Relaxed structures from a DFT study of Ga on Sn's site next to a vacancy of O in SnO2 (P42/mnm)

They can include metastable forms and reference structures, such as a clean host or a free molecule. Learned potentials proposed many of the starting structures, and made any amorphous part.

A periodic cell (GaO79Sn39, charge +2, net moment 1 μB), relaxed in HSE06:
119
Lattice="9.5091 -4.7546 -6.3757 -4.7546 -9.5091 6.3757 -9.5091 4.7546 -6.3757" pbc="T T T"
O 0.97 -0.969 -11.103
O 1.476 -3.337 -9.551
O -1.445 -1.418 -9.576
O -3.265 1.443 -9.597
Sn 0.068 -0.067 -9.523
O -3.845 -5.673 -7.963
O -0.919 -3.828 -7.969
O 3.887 -3.832 -7.969
Sn -2.369 -2.378 -7.972
Sn 2.397 -2.413 -7.964
O -3.814 -0.922 -7.971
O -5.648 0.921 -7.978
O 0.948 -0.948 -7.941
O -3.46 -8.113 -6.375
O -1.509 -6.229 -6.375
O 3.294 -6.219 -6.375
Sn -0.017 -4.77 -6.376
Sn 4.768 -4.79 -6.382
Sn -4.751 -4.734 -6.381
O 1.492 -3.357 -6.382
O -3.302 -3.287 -6.377
O 6.27 -3.316 -6.412
O -6.213 -1.451 -6.376
O -1.452 -1.448 -6.378
Sn -4.735 -0.012 -6.378
O -3.268 1.444 -6.37
O -8.055 1.465 -6.378
Ga -9.24 4.482 -6.281
O -5.65 -8.615 -4.869
O 0.978 -0.978 -4.887
O -0.975 -8.596 -4.82
O 3.814 -8.594 -4.767
Sn -2.436 -7.146 -4.804
Sn 2.361 -7.133 -4.78
Sn 7.174 -7.107 -4.797
Sn -7.209 -7.047 -4.794
O -3.865 -5.672 -4.789
O 0.901 -5.682 -4.783
O 5.712 -5.668 -4.792
O -5.698 -3.836 -4.793
O -0.918 -3.816 -4.784
O 3.888 -3.84 -4.786
Sn -7.146 -2.371 -4.783
Sn -2.373 -2.373 -4.784
Sn 2.421 -2.437 -4.803
O -8.604 -0.924 -4.778
O -3.81 -0.918 -4.775
O -5.625 0.916 -4.771
Sn -7.093 2.326 -4.764
Sn 0.151 -0.152 -3.312
O -1.449 -10.976 -3.178
Sn 4.765 -9.482 -3.177
Sn -0.073 -9.448 -3.216
O -3.36 -8.039 -3.208
O 1.423 -8.04 -3.189
O 6.225 -8.03 -3.198
O -6.203 -6.218 -3.222
O -1.497 -6.208 -3.211
O 3.298 -6.212 -3.191
Sn -0.019 -4.764 -3.193
Sn 4.776 -4.78 -3.188
Sn -9.539 -4.736 -3.172
Sn -4.754 -4.719 -3.194
O -8.074 -3.301 -3.19
O -3.272 -3.271 -3.177
O 1.439 -3.279 -3.192
O -11.014 -1.47 -3.166
O -6.214 -1.462 -3.184
O -1.436 -1.387 -3.167
Sn -9.526 -0.019 -3.182
Sn -4.737 -0.035 -3.178
O -3.216 1.413 -3.124
Sn 2.189 -11.695 -1.59
O 0.821 -10.314 -1.587
O -5.665 -8.593 -1.625
O 3.801 -8.598 -1.593
O -1 -8.549 -1.611
Sn -7.118 -7.132 -1.602
Sn -2.419 -7.085 -1.599
Sn 2.36 -7.121 -1.595
O -8.595 -5.692 -1.608
O 0.908 -5.669 -1.599
O -3.857 -5.645 -1.596
O -10.473 -3.856 -1.573
O -5.688 -3.826 -1.597
O -0.907 -3.813 -1.592
Sn -11.937 -2.412 -1.568
Sn -7.153 -2.382 -1.592
Sn -2.329 -2.351 -1.571
Sn 2.393 -2.404 -1.597
O -8.622 -0.95 -1.589
O -3.804 -0.934 -1.587
O 0.871 -0.869 -1.582
O -1.434 -10.982 -0.006
O 3.304 -11.003 -0.035
Sn -4.767 -9.493 -0.029
Sn -0.109 -9.413 0.013
O -3.325 -8.03 0.002
O 1.415 -8.031 0.001
O -10.982 -6.219 -0.002
O -6.199 -6.219 0.007
O -1.478 -6.192 0.004
Sn -9.5 -4.783 0.001
Sn -0.002 -4.757 0.002
Sn -4.766 -4.721 0.003
O -8.063 -3.315 0.004
O -3.269 -3.27 0.004
O -1.377 -1.331 0.002
O 0.864 -10.387 1.57
O -5.643 -8.622 1.622
O -0.996 -8.566 1.631
Sn -7.108 -7.146 1.605
Sn -2.419 -7.093 1.599
O -8.591 -5.69 1.626
O -3.861 -5.657 1.6
O -0.909 -3.819 1.596
O -1.495 -10.949 3.184
O -3.398 -8.052 3.216
O -6.177 -6.268 3.249

A periodic cell (GaO79Sn39, charge +1), relaxed in HSE06:
119
Lattice="9.5091 -4.7546 -6.3757 -4.7546 -9.5091 6.3757 -9.5091 4.7546 -6.3757" pbc="T T T"
O 0.929 -0.845 -11.267
O 1.453 -3.247 -9.566
O -1.459 -1.467 -9.582
O -3.284 1.44 -9.576
O -0.956 -3.874 -7.965
O 3.816 -3.822 -7.969
Sn -2.388 -2.365 -7.974
Sn 2.387 -2.34 -7.972
O -3.846 -0.917 -7.97
O 0.92 -0.9 -7.997
O -5.689 0.944 -7.974
O -3.826 -5.75 -7.947
O -1.554 -6.311 -6.376
O 3.273 -6.201 -6.376
Sn -4.758 -4.75 -6.376
Sn 4.743 -4.752 -6.376
Sn 0.02 -4.719 -6.376
O -3.295 -3.314 -6.376
O 1.447 -3.265 -6.376
O 6.203 -3.308 -6.376
O -6.196 -1.469 -6.376
O -1.452 -1.472 -6.376
Sn -4.776 0.019 -6.376
Sn -0.013 -0.011 -6.376
O -8.045 1.47 -6.376
O -3.299 1.453 -6.376
O -5.606 -8.586 -4.889
O -0.97 -8.579 -4.8
O 3.817 -8.603 -4.779
Sn -7.098 -7.167 -4.798
Sn 7.088 -7.161 -4.777
Sn 2.376 -7.133 -4.781
O -3.827 -5.75 -4.805
O 0.875 -5.692 -4.788
O 5.643 -5.691 -4.776
O -0.956 -3.874 -4.787
O -5.663 -3.847 -4.773
O 3.816 -3.822 -4.783
Sn -7.126 -2.374 -4.782
Sn -2.389 -2.365 -4.778
Sn 2.387 -2.34 -4.781
O -8.561 -0.897 -4.789
O -3.845 -0.917 -4.783
O 0.92 -0.9 -4.755
O -5.689 0.944 -4.778
Sn -7.147 2.429 -4.8
Sn -2.253 -7.019 -4.632
Sn -4.75 -9.504 -3.26
O -10.911 -1.406 -3.29
O -1.462 -10.936 -3.2
Sn 0.012 -9.518 -3.177
Sn 4.743 -9.533 -3.193
O 6.205 -8.088 -3.172
O -3.265 -8.032 -3.198
O 1.44 -8.043 -3.189
O -6.198 -6.236 -3.196
O 3.283 -6.203 -3.192
Sn -9.497 -4.764 -3.2
Sn -4.767 -4.779 -3.183
Sn 0.043 -4.701 -3.168
Sn 4.74 -4.741 -3.187
O -8.069 -3.289 -3.187
O -3.304 -3.333 -3.204
O 1.453 -3.247 -3.186
O -1.459 -1.467 -3.17
O -6.226 -1.449 -3.185
Sn -4.769 0.014 -3.19
Sn -9.466 0.054 -3.208
O -3.284 1.44 -3.176
O -1.402 -6.161 -3.087
Sn -11.762 -2.265 -1.745
Sn 2.411 -11.921 -1.578
O 0.939 -10.448 -1.597
O -5.664 -8.597 -1.622
O -0.91 -8.59 -1.588
O 3.846 -8.601 -1.603
Sn -7.13 -7.151 -1.601
Sn -2.377 -7.148 -1.556
Sn 2.383 -7.129 -1.594
O -8.579 -5.662 -1.602
O -3.838 -5.696 -1.595
O 0.949 -5.651 -1.588
O -10.479 -3.824 -1.576
O -5.692 -3.848 -1.598
O -0.915 -3.815 -1.587
Sn -7.133 -2.378 -1.595
Sn -2.421 -2.406 -1.599
Sn 2.362 -2.326 -1.577
O -8.634 -0.937 -1.588
O -3.866 -0.936 -1.6
O 0.929 -0.845 -1.485
O -1.452 -10.944 -0.001
O 3.294 -10.94 0
Sn 0.035 -9.523 0
O -3.309 -8.069 0
O 1.471 -8.054 0
O -10.924 -6.202 0
O -6.219 -6.228 0
O -1.448 -6.208 0
Sn -9.488 -4.758 0
Sn -4.775 -4.775 0
Sn 0.009 -4.739 0
O -8.07 -3.288 0
O -3.332 -3.335 0
O -1.541 -1.508 0
Ga -0.225 -0.225 -0.001
O 0.939 -10.448 1.596
O -5.664 -8.597 1.621
O -0.91 -8.59 1.587
Sn -7.13 -7.151 1.601
Sn -2.377 -7.148 1.555
O -8.579 -5.662 1.602
O -3.838 -5.696 1.595
O -0.915 -3.815 1.586
O -1.462 -10.936 3.199
O -3.265 -8.032 3.198
O -6.198 -6.236 3.195
Sn -4.75 -9.504 3.259
O -5.606 -8.586 4.888

A periodic cell (GaO79Sn39, charge +2, net moment 1 μB), relaxed in DD-r2SCAN (24.3% exact exchange):
119
Lattice="9.4416 -4.7208 -6.343 -4.7208 -9.4416 6.343 -9.4416 4.7208 -6.343" pbc="T T T"
O 0.973 -0.965 -11.047
O 1.472 -3.318 -9.502
O -1.424 -1.41 -9.526
Sn 0.08 -0.072 -9.47
O -3.234 1.429 -9.546
O -3.805 -5.637 -7.921
O -0.905 -3.802 -7.927
O 3.868 -3.806 -7.927
Sn -2.342 -2.365 -7.93
Sn 2.39 -2.401 -7.922
O -3.775 -0.92 -7.929
O 0.954 -0.948 -7.897
O -5.601 0.914 -7.936
O 6.235 -3.298 -6.377
O -3.431 -8.063 -6.344
O -1.487 -6.186 -6.341
O 3.283 -6.176 -6.341
Sn 4.745 -4.759 -6.347
Sn -4.708 -4.706 -6.347
Sn -0.009 -4.74 -6.343
O -3.27 -3.269 -6.344
O 1.488 -3.339 -6.349
O -6.157 -1.442 -6.342
O -1.431 -1.439 -6.344
Sn -4.692 -0.014 -6.345
O -7.989 1.45 -6.344
O -3.236 1.428 -6.336
Ga -9.163 4.445 -6.252
O 0.981 -0.975 -4.86
O -5.607 -8.552 -4.834
O -0.961 -8.538 -4.795
Sn -2.409 -7.1 -4.779
Sn 2.354 -7.085 -4.755
Sn 7.134 -7.059 -4.772
Sn -7.149 -6.999 -4.767
O -3.827 -5.639 -4.763
O 0.906 -5.648 -4.758
O 5.685 -5.631 -4.766
O -5.65 -3.812 -4.768
O -0.903 -3.79 -4.759
O 3.869 -3.814 -4.761
Sn -7.085 -2.358 -4.757
Sn -2.346 -2.36 -4.759
Sn 2.413 -2.423 -4.777
O -8.531 -0.922 -4.752
O -3.771 -0.917 -4.75
O 3.794 -8.535 -4.741
O -5.576 0.909 -4.744
Sn -7.034 2.307 -4.739
Sn 0.158 -0.152 -3.293
O -1.429 -10.898 -3.16
Sn -0.062 -9.385 -3.197
Sn 4.741 -9.419 -3.16
O -3.329 -7.987 -3.19
O 1.421 -7.988 -3.172
O 6.189 -7.979 -3.181
O -6.148 -6.174 -3.204
O -1.474 -6.165 -3.194
O 3.287 -6.169 -3.174
Sn -9.463 -4.706 -3.155
Sn -4.711 -4.689 -3.176
Sn -0.009 -4.734 -3.176
Sn 4.753 -4.749 -3.171
O -8.009 -3.282 -3.173
O -3.242 -3.254 -3.16
O 1.437 -3.262 -3.175
O -6.159 -1.453 -3.167
Sn -9.449 -0.022 -3.164
Sn -4.692 -0.038 -3.161
O -10.923 -1.46 -3.149
O -1.415 -1.379 -3.149
O -3.183 1.396 -3.107
Sn 2.189 -11.62 -1.58
O 0.828 -10.249 -1.577
O -5.616 -8.534 -1.616
O -0.985 -8.49 -1.602
O 3.781 -8.54 -1.584
Sn -7.057 -7.084 -1.592
Sn 2.354 -7.074 -1.585
Sn -2.393 -7.038 -1.591
O -8.522 -5.658 -1.599
O -3.819 -5.61 -1.586
O 0.914 -5.634 -1.591
O -10.392 -3.83 -1.564
O -5.64 -3.8 -1.587
O -0.892 -3.787 -1.583
Sn -11.842 -2.399 -1.558
Sn -7.092 -2.368 -1.583
Sn 2.384 -2.388 -1.588
Sn -2.303 -2.338 -1.562
O -8.549 -0.948 -1.58
O -3.767 -0.934 -1.577
O 0.879 -0.871 -1.575
O -1.413 -10.906 -0.005
O 3.294 -10.928 -0.032
Sn -4.723 -9.429 -0.027
Sn -0.098 -9.35 0.013
O -3.293 -7.978 0.002
O 1.412 -7.979 0.002
O -10.892 -6.177 -0.001
O -6.144 -6.176 0.008
O -1.456 -6.149 0.004
Sn -9.423 -4.753 0.002
Sn -4.722 -4.69 0.004
Sn 0.008 -4.727 0.003
O -7.998 -3.297 0.005
O -3.238 -3.252 0.005
O -1.354 -1.32 0
O 0.869 -10.317 1.563
O -5.595 -8.561 1.615
O -0.982 -8.507 1.624
Sn -7.047 -7.099 1.598
Sn -2.392 -7.045 1.592
O -8.517 -5.657 1.62
O -3.823 -5.622 1.592
O -0.893 -3.793 1.589
O -1.473 -10.873 3.168
O -3.366 -7.998 3.201
O -6.12 -6.226 3.234

A periodic cell (GaO79Sn39, charge +1), relaxed in DD-r2SCAN (24.3% exact exchange):
119
Lattice="9.4416 -4.7208 -6.343 -4.7208 -9.4416 6.343 -9.4416 4.7208 -6.343" pbc="T T T"
O 0.929 -0.84 -11.211
O 1.442 -3.226 -9.517
O -1.442 -1.454 -9.533
O -3.259 1.426 -9.528
O 0.918 -0.896 -7.956
O -3.795 -5.71 -7.904
O -0.949 -3.845 -7.925
O 3.789 -3.794 -7.928
Sn -2.367 -2.349 -7.933
Sn 2.371 -2.326 -7.93
O -3.813 -0.913 -7.928
O -5.648 0.938 -7.933
O -1.534 -6.262 -6.343
O 3.254 -6.155 -6.343
Sn -4.723 -4.714 -6.343
Sn 0.016 -4.691 -6.343
Sn 4.712 -4.719 -6.343
O -3.27 -3.292 -6.343
O 6.16 -3.287 -6.343
O 1.435 -3.247 -6.343
O -6.148 -1.457 -6.343
O -1.437 -1.461 -6.343
Sn -4.739 0.017 -6.343
Sn -0.01 -0.011 -6.343
O -3.274 1.44 -6.343
O -7.988 1.457 -6.343
O -5.563 -8.522 -4.865
O -0.962 -8.518 -4.777
O 3.791 -8.54 -4.754
Sn -7.046 -7.115 -4.773
Sn 2.362 -7.082 -4.756
Sn 7.042 -7.109 -4.753
O -3.795 -5.71 -4.781
O 0.873 -5.655 -4.763
O 5.608 -5.653 -4.752
O -0.949 -3.845 -4.761
O 3.789 -3.794 -4.758
Sn -7.074 -2.358 -4.757
Sn -2.367 -2.349 -4.752
Sn 2.371 -2.326 -4.756
O -8.496 -0.893 -4.764
O -3.813 -0.913 -4.757
O -5.648 0.938 -4.752
Sn -7.093 2.41 -4.775
O -5.623 -3.816 -4.747
O 0.918 -0.896 -4.73
Sn -2.237 -6.972 -4.61
O -10.831 -1.397 -3.271
O -1.447 -10.858 -3.183
Sn 0.014 -9.452 -3.16
Sn 4.712 -9.465 -3.176
Sn -4.712 -9.436 -3.243
O -3.241 -7.978 -3.181
O 1.43 -7.988 -3.173
O 6.163 -8.032 -3.156
O -6.149 -6.191 -3.18
O 3.264 -6.158 -3.175
Sn -9.427 -4.731 -3.183
Sn -4.729 -4.744 -3.166
Sn 0.044 -4.67 -3.151
Sn 4.709 -4.708 -3.17
O -8.012 -3.268 -3.17
O -3.279 -3.311 -3.187
O 1.442 -3.226 -3.168
O -1.442 -1.454 -3.153
O -6.178 -1.437 -3.168
Sn -4.732 0.012 -3.172
Sn -9.398 0.051 -3.192
O -3.259 1.426 -3.158
O -1.389 -6.118 -3.071
Sn -11.678 -2.251 -1.733
Sn 2.396 -11.836 -1.569
O 0.936 -10.377 -1.589
O -5.623 -8.534 -1.613
O -0.903 -8.528 -1.579
O 3.819 -8.537 -1.595
Sn -7.076 -7.101 -1.593
Sn 2.368 -7.079 -1.586
O -3.806 -5.658 -1.587
O -8.512 -5.625 -1.594
O 0.946 -5.614 -1.579
O -10.404 -3.798 -1.566
O -5.651 -3.819 -1.589
O -0.909 -3.788 -1.579
Sn -7.08 -2.361 -1.587
Sn -2.399 -2.388 -1.589
Sn 2.349 -2.311 -1.568
O -8.569 -0.934 -1.58
O -3.834 -0.932 -1.591
Sn -2.358 -7.098 -1.547
O 0.929 -0.839 -1.475
O -1.438 -10.866 0
O 3.273 -10.858 0
Sn 0.037 -9.457 0
O -3.285 -8.014 0
O 1.461 -8 0
O -10.839 -6.16 0
O -6.17 -6.183 0
O -1.433 -6.162 0
Sn -9.416 -4.728 0
Sn -4.738 -4.741 0
Sn 0.011 -4.707 0
O -8.012 -3.267 0
O -3.307 -3.312 0
O -1.522 -1.494 0
Ga -0.216 -0.219 0
Sn -2.358 -7.098 1.548
O 0.936 -10.377 1.589
O -5.623 -8.534 1.613
O -0.904 -8.528 1.58
Sn -7.076 -7.101 1.594
O -3.806 -5.658 1.587
O -8.512 -5.625 1.595
O -0.909 -3.788 1.579
O -1.447 -10.858 3.183
Sn -4.712 -9.436 3.243
O -3.241 -7.978 3.181
O -6.149 -6.191 3.18
O -5.563 -8.522 4.865

A periodic cell (GaO79Sn39, charge +1), relaxed in r2SCAN:
119
Lattice="9.5192 -4.7596 -6.4013 -4.7596 -9.5192 6.4013 -9.5192 4.7596 -6.4013" pbc="T T T"
O 0.937 -0.843 -11.317
O 1.453 -3.252 -9.605
O -1.455 -1.467 -9.622
O -3.284 1.438 -9.616
O -3.83 -5.756 -7.977
O -0.958 -3.878 -7.998
O 3.821 -3.826 -8.001
Sn -2.387 -2.367 -8.006
Sn 2.39 -2.345 -8.003
O -3.845 -0.919 -8.001
O 0.924 -0.903 -8.029
O -5.694 0.945 -8.007
O -1.546 -6.312 -6.401
O 3.28 -6.206 -6.401
Sn -4.762 -4.752 -6.401
Sn 4.75 -4.757 -6.401
Sn 0.017 -4.729 -6.401
O -3.296 -3.317 -6.401
O 1.447 -3.272 -6.401
O 6.211 -3.312 -6.401
O -6.199 -1.47 -6.401
O -1.449 -1.473 -6.401
Sn -4.778 0.018 -6.401
Sn -0.009 -0.011 -6.401
O -8.051 1.468 -6.401
O -3.3 1.453 -6.401
O -5.604 -8.591 -4.914
O -0.968 -8.592 -4.821
O 3.823 -8.611 -4.798
Sn -7.103 -7.174 -4.817
Sn 7.101 -7.166 -4.798
Sn 2.381 -7.14 -4.8
O -3.83 -5.756 -4.825
O 0.879 -5.701 -4.806
O 5.654 -5.698 -4.796
O -0.958 -3.878 -4.805
O -5.667 -3.848 -4.79
O 3.821 -3.826 -4.801
Sn -7.132 -2.377 -4.8
Sn -2.387 -2.367 -4.796
Sn 2.39 -2.345 -4.8
O -8.567 -0.901 -4.807
O -3.845 -0.919 -4.801
O 0.924 -0.903 -4.773
O -5.694 0.945 -4.796
Sn -7.152 2.429 -4.819
Sn -2.259 -7.034 -4.656
Sn -4.751 -9.514 -3.274
O -10.922 -1.411 -3.298
O -1.461 -10.948 -3.212
Sn 0.014 -9.529 -3.188
Sn 4.752 -9.542 -3.206
O 1.443 -8.053 -3.202
O 6.215 -8.097 -3.185
O -3.268 -8.044 -3.208
O -6.2 -6.243 -3.209
O 3.29 -6.209 -3.204
Sn -9.505 -4.77 -3.212
Sn -4.768 -4.783 -3.195
Sn 0.043 -4.71 -3.181
Sn 4.748 -4.747 -3.2
O -8.076 -3.294 -3.199
O -3.304 -3.337 -3.216
O 1.453 -3.252 -3.197
O -1.455 -1.467 -3.181
O -6.229 -1.449 -3.197
Sn -4.771 0.013 -3.201
Sn -9.477 0.05 -3.22
O -3.284 1.438 -3.187
O -1.403 -6.171 -3.103
Sn -11.778 -2.274 -1.745
Sn 2.416 -11.933 -1.584
O 0.943 -10.462 -1.603
O -5.668 -8.605 -1.628
O -0.909 -8.599 -1.593
O 3.852 -8.608 -1.611
Sn -7.134 -7.16 -1.608
Sn -2.376 -7.156 -1.562
Sn 2.387 -7.137 -1.6
O -8.583 -5.67 -1.609
O -3.837 -5.703 -1.601
O 0.952 -5.66 -1.594
O -5.696 -3.851 -1.603
O -10.488 -3.832 -1.58
O -0.915 -3.819 -1.593
Sn -7.138 -2.381 -1.601
Sn -2.418 -2.407 -1.603
Sn 2.368 -2.33 -1.582
O -8.64 -0.942 -1.595
O -3.866 -0.938 -1.605
O 0.937 -0.843 -1.485
O -1.452 -10.956 0
O 3.296 -10.945 0
Sn 0.037 -9.536 0
O -3.31 -8.079 0
O 1.475 -8.065 0
O -10.927 -6.215 0
O -6.221 -6.234 0
O -1.445 -6.214 0
Sn -9.493 -4.767 0
Sn -4.777 -4.78 0
Sn 0.012 -4.745 0
O -8.077 -3.294 0
O -3.332 -3.337 0
O -1.533 -1.504 0
Ga -0.215 -0.219 0
O 0.943 -10.462 1.604
O -5.668 -8.605 1.628
O -0.909 -8.599 1.593
Sn -7.134 -7.16 1.608
Sn -2.376 -7.156 1.563
O -8.583 -5.67 1.61
O -3.837 -5.703 1.601
O -0.915 -3.819 1.593
O -1.461 -10.948 3.212
O -3.268 -8.044 3.208
O -6.2 -6.243 3.209
Sn -4.751 -9.514 3.274
O -5.605 -8.591 4.914

A periodic cell (GaO79Sn39, charge +2, net moment 1 μB), relaxed in HSEsol:
119
Lattice="9.4363 -4.7181 -6.3447 -4.7181 -9.4363 6.3447 -9.4363 4.7181 -6.3447" pbc="T T T"
O 0.972 -0.965 -11.05
O 1.473 -3.317 -9.504
O -1.427 -1.408 -9.528
Sn 0.075 -0.067 -9.478
O -3.227 1.424 -9.55
O -3.802 -5.633 -7.923
O -0.903 -3.801 -7.929
O 3.868 -3.803 -7.929
Sn -2.341 -2.363 -7.932
Sn 2.387 -2.397 -7.924
O -3.775 -0.918 -7.931
O 0.95 -0.945 -7.903
O -5.597 0.915 -7.939
O 1.489 -3.337 -6.35
O 6.236 -3.3 -6.38
O -3.429 -8.054 -6.342
O -1.486 -6.183 -6.343
O 3.279 -6.174 -6.343
Sn 4.741 -4.756 -6.349
Sn -4.705 -4.702 -6.349
Sn -0.008 -4.736 -6.344
O -3.268 -3.265 -6.345
O -6.156 -1.442 -6.344
O -1.431 -1.439 -6.346
Sn -4.69 -0.013 -6.347
O -3.233 1.428 -6.338
O -7.985 1.45 -6.345
Ga -9.165 4.449 -6.247
O -5.594 -8.555 -4.851
O 0.98 -0.975 -4.863
O -0.959 -8.533 -4.797
Sn -2.407 -7.094 -4.78
Sn 2.352 -7.081 -4.756
Sn 7.128 -7.056 -4.772
Sn -7.137 -7.003 -4.771
O -3.823 -5.632 -4.765
O 0.905 -5.642 -4.758
O 5.677 -5.629 -4.767
O -5.647 -3.811 -4.769
O -0.901 -3.789 -4.76
O 3.869 -3.812 -4.761
Sn -7.081 -2.357 -4.758
Sn -2.345 -2.357 -4.76
Sn 2.412 -2.421 -4.778
O -8.527 -0.921 -4.753
O -3.771 -0.914 -4.752
O 3.792 -8.531 -4.743
O -5.572 0.908 -4.746
Sn -7.031 2.305 -4.74
Sn 0.16 -0.154 -3.293
O -1.428 -10.894 -3.161
Sn -0.063 -9.379 -3.199
Sn 4.739 -9.414 -3.16
O -3.326 -7.979 -3.191
O 1.421 -7.982 -3.172
O 6.186 -7.973 -3.181
O -6.141 -6.175 -3.205
O -1.473 -6.163 -3.194
O 3.283 -6.166 -3.174
Sn -9.455 -4.705 -3.157
Sn -4.708 -4.686 -3.177
Sn -0.009 -4.731 -3.176
Sn 4.75 -4.746 -3.171
O -8.003 -3.28 -3.174
O 1.433 -3.255 -3.175
O -3.239 -3.25 -3.16
O -6.157 -1.453 -3.167
Sn -9.444 -0.022 -3.165
Sn -4.691 -0.038 -3.162
O -10.918 -1.461 -3.149
O -1.417 -1.378 -3.149
O -3.178 1.394 -3.108
Sn 2.187 -11.614 -1.582
O 0.827 -10.241 -1.578
O -5.612 -8.529 -1.617
O -0.983 -8.487 -1.602
O 3.779 -8.537 -1.584
Sn -7.053 -7.08 -1.593
Sn 2.352 -7.07 -1.586
Sn -2.39 -7.034 -1.59
O -8.518 -5.655 -1.6
O -3.817 -5.605 -1.586
O 0.912 -5.629 -1.591
O -10.385 -3.831 -1.564
O -5.637 -3.8 -1.588
O -0.891 -3.785 -1.582
Sn -11.834 -2.397 -1.559
Sn -7.088 -2.367 -1.584
Sn 2.38 -2.384 -1.587
Sn -2.302 -2.337 -1.562
O -8.547 -0.947 -1.58
O -3.766 -0.933 -1.578
O 0.874 -0.865 -1.569
O -1.412 -10.901 -0.005
O 3.295 -10.926 -0.034
Sn -4.721 -9.423 -0.029
Sn -0.097 -9.347 0.015
O -3.29 -7.973 0.003
O 1.413 -7.974 0.002
O -10.887 -6.173 0
O -6.141 -6.174 0.008
O -1.456 -6.148 0.005
Sn -9.417 -4.751 0.003
Sn -4.72 -4.688 0.004
Sn 0.008 -4.724 0.003
O -7.992 -3.295 0.005
O -3.236 -3.25 0.005
O -1.358 -1.319 0.004
O 0.87 -10.316 1.563
O -5.59 -8.558 1.615
O -0.979 -8.505 1.625
Sn -7.043 -7.095 1.598
Sn -2.39 -7.042 1.593
O -8.514 -5.652 1.621
O -3.821 -5.618 1.593
O -0.893 -3.792 1.59
O -1.477 -10.865 3.17
O -3.363 -7.992 3.202
O -6.115 -6.225 3.234

A periodic cell (GaO79Sn39, charge +1), relaxed in HSEsol:
119
Lattice="9.4363 -4.7181 -6.3447 -4.7181 -9.4363 6.3447 -9.4363 4.7181 -6.3447" pbc="T T T"
O 0.929 -0.836 -11.215
O 1.443 -3.222 -9.519
O -1.443 -1.454 -9.536
O -3.256 1.426 -9.53
O 0.917 -0.894 -7.958
O -3.795 -5.707 -7.907
O -0.95 -3.846 -7.927
O 3.788 -3.793 -7.93
Sn -2.367 -2.347 -7.936
Sn 2.37 -2.323 -7.932
O -3.812 -0.911 -7.93
O -5.644 0.937 -7.936
O -1.533 -6.258 -6.345
O 3.251 -6.152 -6.345
Sn -4.72 -4.712 -6.345
Sn 0.016 -4.688 -6.345
Sn 4.709 -4.716 -6.345
O -3.267 -3.289 -6.344
O 6.157 -3.284 -6.344
O 1.434 -3.243 -6.344
O -6.144 -1.458 -6.345
O -1.437 -1.462 -6.345
Sn -4.737 0.018 -6.345
Sn -0.011 -0.011 -6.345
O -3.272 1.44 -6.344
O -7.982 1.456 -6.344
O -5.557 -8.517 -4.868
O -0.961 -8.515 -4.778
O 3.79 -8.536 -4.755
Sn -7.041 -7.112 -4.774
Sn 2.361 -7.078 -4.757
Sn 7.037 -7.105 -4.754
O -3.795 -5.707 -4.782
O 0.87 -5.652 -4.764
O 5.603 -5.649 -4.753
O -0.95 -3.846 -4.762
O 3.788 -3.793 -4.759
Sn -7.069 -2.357 -4.758
Sn -2.367 -2.347 -4.753
Sn 2.37 -2.323 -4.758
O -8.491 -0.892 -4.765
O -3.812 -0.911 -4.759
O -5.644 0.937 -4.754
Sn -7.089 2.409 -4.776
O -5.618 -3.815 -4.748
O 0.917 -0.894 -4.731
Sn -2.233 -6.967 -4.61
O -10.825 -1.396 -3.274
O -1.448 -10.852 -3.184
Sn 4.71 -9.46 -3.177
Sn -4.71 -9.431 -3.244
Sn 0.014 -9.446 -3.161
O -3.238 -7.973 -3.182
O 1.43 -7.983 -3.173
O 6.16 -8.027 -3.156
O -6.147 -6.189 -3.18
O 3.261 -6.155 -3.176
Sn -9.422 -4.728 -3.183
Sn -4.727 -4.742 -3.167
Sn 0.045 -4.666 -3.152
Sn 4.706 -4.705 -3.171
O -8.006 -3.265 -3.171
O -3.276 -3.309 -3.188
O 1.442 -3.222 -3.17
O -1.443 -1.455 -3.153
O -6.175 -1.436 -3.169
Sn -4.73 0.013 -3.173
Sn -9.392 0.052 -3.192
O -3.256 1.426 -3.159
O -1.388 -6.114 -3.07
Sn -11.67 -2.248 -1.734
Sn 2.395 -11.83 -1.57
O 0.935 -10.371 -1.589
O -5.619 -8.531 -1.614
O -0.902 -8.525 -1.579
O 3.819 -8.533 -1.596
Sn -7.072 -7.098 -1.594
Sn 2.367 -7.075 -1.586
O -3.805 -5.654 -1.587
O -8.508 -5.621 -1.595
O 0.945 -5.61 -1.579
O -10.397 -3.797 -1.567
O -5.647 -3.818 -1.589
O -0.906 -3.786 -1.579
Sn -7.076 -2.36 -1.587
Sn -2.399 -2.387 -1.59
Sn 2.347 -2.309 -1.568
O -8.567 -0.934 -1.581
O -3.833 -0.931 -1.591
Sn -2.357 -7.095 -1.548
O 0.929 -0.836 -1.474
O -1.438 -10.861 0
O 3.269 -10.852 0
Sn 0.038 -9.452 0
O -3.283 -8.01 0
O 1.462 -7.995 0
O -10.833 -6.158 0
O -6.168 -6.18 0
O -1.433 -6.16 0
Sn -9.41 -4.725 0
Sn -4.736 -4.739 0
Sn 0.011 -4.704 0
O -8.006 -3.264 0
O -3.304 -3.31 0
O -1.524 -1.493 0
Ga -0.215 -0.219 0
Sn -2.357 -7.095 1.548
O 0.935 -10.371 1.59
O -5.619 -8.531 1.614
O -0.902 -8.525 1.58
Sn -7.072 -7.098 1.594
O -3.805 -5.654 1.587
O -8.508 -5.62 1.595
O -0.906 -3.786 1.579
O -1.448 -10.852 3.184
Sn -4.71 -9.431 3.245
O -3.239 -7.973 3.183
O -6.147 -6.189 3.181
O -5.557 -8.517 4.868
